Relaxed surfaces of SrCu2Ga8 (I4/mmm)

Miller indices refer to the conventional cell with roughly a = 4.2 Å, c = 22.0 Å. A slab's termination, or an adsorbate's site, needn't be the most stable one. Unless it was free, the lattice is the bulk crystal's, which may come from another functional.

A (105) slab (8 Cu, 32 Ga and 4 Sr atoms), relaxed in r2SCAN:
44
Lattice="4.2841 0 0 -2.1421 15.2072 0 0 0 26.7814" pbc="T T F"
Ga 0.002 14.406 7.825
Ga 2.145 1.725 8.055
Ga 2.147 8.592 8.428
Ga 0.004 5.128 8.546
Sr 2.144 12.153 8.577
Cu 0.003 2.727 8.86
Ga 0.002 0.274 9.133
Cu 2.146 6.269 9.123
Ga 0.005 9.782 9.162
Ga 2.146 3.786 9.67
Ga 0.003 7.338 9.976
Ga 0.001 14.186 10.564
Ga 0 11.575 10.994
Ga 0.002 2.265 11.291
Ga 2.142 5.726 11.546
Cu 2.142 15.027 11.705
Sr 2.142 9.217 11.862
Ga 2.143 12.597 12.107
Cu 2.145 3.288 12.216
Ga 0 6.766 12.532
Ga 2.142 0.788 12.621
Ga 0.003 4.201 13.162
Ga -0.003 11.127 13.619
Ga 0 8.562 14.249
Ga 2.143 14.54 14.16
Cu 2.14 12.04 14.565
Ga 2.142 2.731 14.674
Sr 2.142 6.111 14.919
Cu 2.142 0.3 15.076
Ga 2.142 9.602 15.235
Ga -0.002 13.063 15.49
Ga 0 3.753 15.787
Ga -0.001 1.142 16.217
Ga -0.003 7.99 16.806
Ga 2.138 11.542 17.112
Ga -0.005 5.546 17.62
Ga -0.002 15.054 17.649
Cu 2.138 9.059 17.659
Cu -0.003 12.601 17.921
Sr 2.14 3.175 18.204
Ga -0.004 10.2 18.236
Ga 2.137 6.736 18.353
Ga 2.139 13.603 18.726
Ga -0.002 0.922 18.956

A (101) slab (12 Cu, 48 Ga and 6 Sr atoms), relaxed in r2SCAN:
66
Lattice="4.2841 0 0 0 22.0123 0 0 0 28.0066" pbc="T T F"
Sr 0 0.318 7.666
Ga 2.142 2.73 8.023
Ga 0 13.923 8.461
Cu 0 3.876 8.607
Cu 2.142 15.108 8.738
Ga 0 16.475 8.932
Ga 2.142 5.198 8.975
Ga 2.142 7.765 9.112
Ga 0 18.984 9.114
Ga 2.142 20.352 9.219
Ga 0 9.14 9.265
Ga 0 11.67 9.757
Ga 2.142 0.782 10.001
Ga 2.142 13.154 10.244
Ga 0 2.187 10.359
Ga 0 4.904 10.884
Ga 2.142 16.028 10.973
Cu 2.142 6.24 11.253
Cu 0 17.389 11.289
Ga 2.142 18.682 11.273
Ga 0 7.56 11.359
Sr 2.142 10.114 11.765
Sr 0 21.115 11.882
Ga 0 12.823 12.294
Ga 2.142 1.777 12.432
Cu 2.142 14.182 12.614
Cu 0 3.114 12.656
Ga 2.142 4.434 13.007
Ga 0 15.493 12.973
Ga 2.142 7.129 13.548
Ga 0 18.114 13.669
Ga 0 8.572 13.752
Ga 2.142 19.512 13.779
Ga 0 11.006 14.227
Ga 2.142 12.403 14.337
Ga 2.142 21.945 14.255
Ga 0 1.376 14.459
Ga 0 4.071 14.999
Ga 2.142 15.024 15.033
Cu 2.142 5.391 15.351
Cu 0 16.335 15.393
Ga 0 6.728 15.574
Ga 2.142 17.694 15.712
Sr 2.142 9.402 16.125
Sr 0 20.403 16.241
Ga 2.142 0.945 16.647
Ga 0 11.835 16.733
Cu 2.142 13.128 16.718
Cu 0 2.265 16.753
Ga 0 14.489 17.034
Ga 2.142 3.6 17.122
Ga 2.142 6.318 17.648
Ga 0 17.363 17.762
Ga 0 7.723 18.006
Ga 2.142 18.847 18.25
Ga 2.142 21.377 18.742
Ga 0 10.165 18.788
Ga 0 0.739 18.895
Ga 2.142 11.533 18.892
Ga 0 3.307 19.031
Ga 2.142 14.042 19.075
Cu 0 15.409 19.268
Cu 2.142 4.629 19.399
Ga 2.142 16.594 19.545
Ga 0 5.775 19.983
Sr 2.142 8.186 20.341

A (103) slab (12 Cu, 48 Ga and 6 Sr atoms), relaxed in r2SCAN:
66
Lattice="8.5682 0 0 -2.1421 12.5636 0 0 0 26.4439" pbc="T T F"
Sr -0.001 0.323 7.741
Ga 2.146 9.162 8.245
Ga 6.43 9.247 8.269
Ga 0.046 10.555 8.571
Ga 4.247 10.553 8.575
Ga 6.365 2.437 8.991
Ga 2.197 2.45 8.977
Ga 0.002 5.788 9.064
Ga 4.278 5.82 9.076
Cu 2.135 7.019 9.413
Cu 6.432 7.045 9.384
Cu -0.003 3.465 9.727
Cu 4.284 3.54 9.799
Ga -0.004 8.297 9.909
Ga 4.291 8.304 9.917
Ga 2.202 0.036 10.044
Ga 6.376 0.03 10.061
Ga 2.13 4.661 10.495
Ga 6.438 4.678 10.468
Ga 4.283 1.317 10.797
Ga 0.01 1.267 10.866
Sr 2.141 10.475 11.408
Sr 6.428 10.492 11.419
Ga 2.143 6.949 11.887
Ga 6.428 6.955 11.875
Ga 0.003 3.553 12.289
Ga 4.286 3.549 12.35
Ga 0 8.232 12.534
Ga 4.284 8.227 12.537
Ga 2.145 0.127 12.719
Ga 6.424 0.123 12.72
Cu 2.136 4.711 13.063
Cu 6.434 4.718 13.052
Cu 0.006 1.279 13.381
Cu 4.276 1.272 13.392
Ga -0.003 5.862 13.725
Ga 4.286 5.866 13.724
Ga 0 10.322 13.91
Ga 4.284 10.326 13.907
Ga 6.424 2.441 14.094
Ga 2.139 2.436 14.155
Ga 2.14 11.598 14.569
Ga 6.426 11.604 14.556
Sr 2.14 8.062 15.024
Sr 6.427 8.078 15.036
Ga 2.132 4.723 15.577
Ga 6.428 4.672 15.647
Ga 0.012 1.329 15.949
Ga 4.273 1.312 15.976
Ga -0.06 5.954 16.4
Ga 4.334 5.959 16.383
Ga 4.277 10.249 16.527
Ga 0.004 10.256 16.535
Cu 6.427 2.45 16.645
Cu 2.145 2.524 16.717
Cu 6.433 11.534 17.03
Cu 2.137 11.509 17.059
Ga 2.14 0.202 17.38
Ga 6.432 0.17 17.367
Ga -0.055 3.539 17.467
Ga 4.345 3.553 17.453
Ga -0.046 7.998 17.873
Ga 4.322 8 17.869
Ga 2.138 9.306 18.175
Ga 6.422 9.391 18.199
Sr 2.143 5.666 18.703

A (100) slab (10 Cu, 40 Ga and 5 Sr atoms), relaxed in r2SCAN:
55
Lattice="4.2841 0 0 0 21.5914 0 0 0 23.9682" pbc="T T F"
Ga 2.142 2.725 7.444
Ga 2.142 18.866 7.444
Ga 0 9.476 7.476
Ga 0 12.116 7.476
Sr 0 0 7.551
Ga 2.142 8.002 7.567
Ga 2.142 13.589 7.567
Cu 0 3.994 7.804
Cu 0 17.598 7.804
Ga 2.142 5.387 7.885
Ga 2.142 16.205 7.885
Ga 2.142 1.257 9.737
Sr 2.142 10.796 9.736
Ga 2.142 20.335 9.737
Ga 0 8.169 9.78
Ga 0 13.422 9.78
Ga 0 2.674 9.851
Ga 0 5.432 9.865
Cu 2.142 6.832 9.91
Cu 2.142 14.759 9.91
Ga 0 16.16 9.865
Ga 0 18.917 9.851
Sr 0 0 11.984
Ga 2.142 2.639 11.984
Cu 0 3.996 11.984
Ga 2.142 5.384 11.984
Ga 2.142 8.152 11.984
Ga 0 9.572 11.984
Ga 0 12.02 11.984
Ga 2.142 13.439 11.984
Ga 2.142 16.207 11.984
Cu 0 17.595 11.984
Ga 2.142 18.952 11.984
Ga 0 2.674 14.117
Ga 0 5.432 14.103
Cu 2.142 6.832 14.058
Cu 2.142 14.759 14.058
Ga 0 16.16 14.103
Ga 0 18.917 14.117
Ga 2.142 1.257 14.231
Ga 0 8.169 14.188
Sr 2.142 10.796 14.232
Ga 0 13.422 14.188
Ga 2.142 20.335 14.231
Ga 2.142 5.387 16.083
Ga 2.142 16.205 16.083
Cu 0 3.994 16.164
Cu 0 17.598 16.164
Sr 0 0 16.417
Ga 2.142 8.002 16.401
Ga 2.142 13.589 16.401
Ga 2.142 2.725 16.524
Ga 0 9.476 16.492
Ga 0 12.116 16.492
Ga 2.142 18.866 16.524

A (114) slab (8 Cu, 32 Ga and 4 Sr atoms), relaxed in r2SCAN:
44
Lattice="6.0587 0 0 3.0293 12.3796 0 0 0 25.967" pbc="T T F"
Ga 3.103 6.63 8.175
Ga 6.367 2.619 8.583
Sr 6.08 7.863 8.813
Cu 6.06 0.269 8.908
Ga 4.596 4.695 9.002
Ga 1.507 4.862 8.98
Ga 4.763 10.949 9.058
Ga 7.364 10.951 9.058
Ga 3.039 9.021 9.222
Cu 2.917 2.977 9.719
Ga 1.705 0.913 10.512
Ga 4.342 0.964 10.463
Ga 6.058 5.403 11.046
Cu 6.064 11.32 11.279
Ga 4.426 9.506 11.539
Ga 4.525 3.367 11.628
Ga 7.705 9.509 11.557
Ga 1.471 3.382 11.708
Sr 3.032 6.47 11.69
Ga 6.046 7.623 12.21
Cu 6.037 1.49 12.281
Ga 4.393 11.896 12.989
Ga 7.724 11.9 12.978
Cu 3.051 9.926 13.686
Ga 3.042 3.793 13.757
Sr 6.056 4.946 14.277
Ga 4.563 8.049 14.339
Ga 7.617 8.034 14.259
Ga 1.383 1.907 14.41
Ga 4.662 1.91 14.428
Cu 3.024 0.096 14.688
Ga 3.03 6.013 14.921
Ga 4.746 10.452 15.504
Ga 7.383 10.503 15.455
Cu 6.171 8.439 16.248
Ga 6.049 2.396 16.745
Ga 1.724 0.465 16.909
Ga 4.325 0.467 16.909
Ga 7.581 6.554 16.987
Ga 4.492 6.721 16.965
Cu 3.028 11.147 17.059
Sr 3.008 3.553 17.154
Ga 2.721 8.797 17.383
Ga 5.985 4.786 17.792

A (102) slab (12 Cu, 48 Ga and 6 Sr atoms), relaxed in r2SCAN:
66
Lattice="4.2841 0 0 0 23.2294 0 0 0 27.3585" pbc="T T F"
Ga 0 18.249 7.761
Ga 2.142 19.642 7.897
Ga 2.142 1.203 7.975
Cu 0 2.312 8.453
Sr 2.142 9.511 8.731
Ga 2.142 22.002 8.845
Ga 2.142 3.613 8.88
Ga 2.142 15.092 9.101
Cu 0 16.344 9.285
Ga 2.142 6.017 9.549
Ga 0 11.792 9.532
Ga 0 0.128 9.61
Ga 2.142 17.691 9.647
Ga 0 7.321 9.952
Cu 2.142 12.92 10.162
Sr 0 20.145 10.62
Ga 0 14.193 10.737
Ga 0 2.753 10.834
Ga 0 9.567 11.122
Cu 2.142 4.027 11.374
Ga 0 5.299 11.63
Ga 2.142 10.957 11.647
Ga 2.142 22.616 11.574
Ga 0 16.74 11.724
Cu 0 0.645 12.125
Ga 2.142 18.141 12.203
Ga 2.142 1.872 12.719
Sr 2.142 7.649 12.673
Ga 2.142 13.483 12.662
Ga 2.142 20.454 13.132
Cu 0 14.733 13.248
Ga 0 21.818 13.524
Ga 0 10.145 13.673
Ga 2.142 16.008 13.686
Ga 2.142 4.334 13.834
Cu 2.142 11.42 14.11
Ga 0 5.698 14.227
Ga 0 1.051 14.639
Ga 0 12.67 14.696
Sr 0 18.504 14.686
Cu 2.142 2.279 15.234
Ga 0 8.012 15.156
Ga 2.142 9.413 15.634
Ga 0 15.196 15.712
Ga 2.142 20.854 15.728
Ga 0 3.537 15.785
Cu 0 22.126 15.984
Ga 2.142 16.586 16.237
Ga 2.142 0.17 16.525
Ga 2.142 11.96 16.621
Sr 2.142 6.008 16.738
Cu 0 13.232 17.197
Ga 2.142 18.832 17.407
Ga 2.142 2.796 17.749
Ga 0 8.462 17.712
Ga 2.142 14.361 17.827
Ga 0 20.136 17.81
Cu 2.142 9.809 18.073
Ga 0 11.061 18.258
Ga 0 4.151 18.514
Ga 0 22.54 18.478
Sr 0 16.641 18.627
Cu 2.142 0.612 18.905
Ga 0 1.72 19.383
Ga 0 6.51 19.462
Ga 2.142 7.903 19.597

A (116) slab (10 Cu, 40 Ga and 5 Sr atoms), relaxed in r2SCAN:
55
Lattice="6.0587 0 0 0 14.1117 0 0 0 26.279" pbc="T T F"
Ga 0 6.84 7.6
Ga 1.665 4.882 7.789
Ga 4.393 4.882 7.789
Cu 0 3.071 8.315
Sr 3.029 8.138 8.265
Ga 1.436 0.972 8.733
Ga 4.623 0.972 8.733
Ga 0 9.235 8.808
Ga 1.687 11.26 8.969
Ga 4.371 11.26 8.969
Cu 0 13.078 9.024
Ga 3.029 5.362 10.013
Ga 1.548 3.245 10.239
Ga 4.51 3.245 10.239
Cu 3.029 1.242 10.63
Sr 0 6.328 10.853
Ga 1.553 13.289 10.948
Ga 4.506 13.289 10.948
Ga 1.418 9.383 11.184
Ga 4.64 9.383 11.184
Cu 3.029 11.288 11.197
Ga 3.029 7.347 11.528
Ga 0 3.392 12.337
Ga 1.516 1.288 12.615
Ga 4.542 1.288 12.615
Cu 0 13.434 12.973
Sr 3.029 4.357 13.14
Ga 1.466 11.413 13.14
Ga 4.593 11.413 13.14
Cu 0 9.392 13.306
Ga 1.516 7.427 13.664
Ga 4.542 7.427 13.664
Ga 0 5.322 13.942
Ga 3.029 1.367 14.751
Cu 3.029 11.538 15.082
Ga 1.418 13.443 15.095
Ga 4.64 13.443 15.095
Ga 1.553 9.537 15.331
Ga 4.506 9.537 15.331
Sr 0 2.386 15.426
Cu 3.029 7.472 15.649
Ga 1.548 5.469 16.04
Ga 4.51 5.469 16.04
Ga 3.029 3.352 16.266
Cu 0 9.747 17.255
Ga 1.687 11.566 17.31
Ga 4.371 11.566 17.31
Ga 1.436 7.742 17.546
Ga 4.623 7.742 17.546
Ga 0 13.59 17.471
Sr 3.029 0.576 18.014
Cu 0 5.643 17.964
Ga 1.665 3.833 18.49
Ga 4.393 3.833 18.49
Ga 0 1.875 18.679
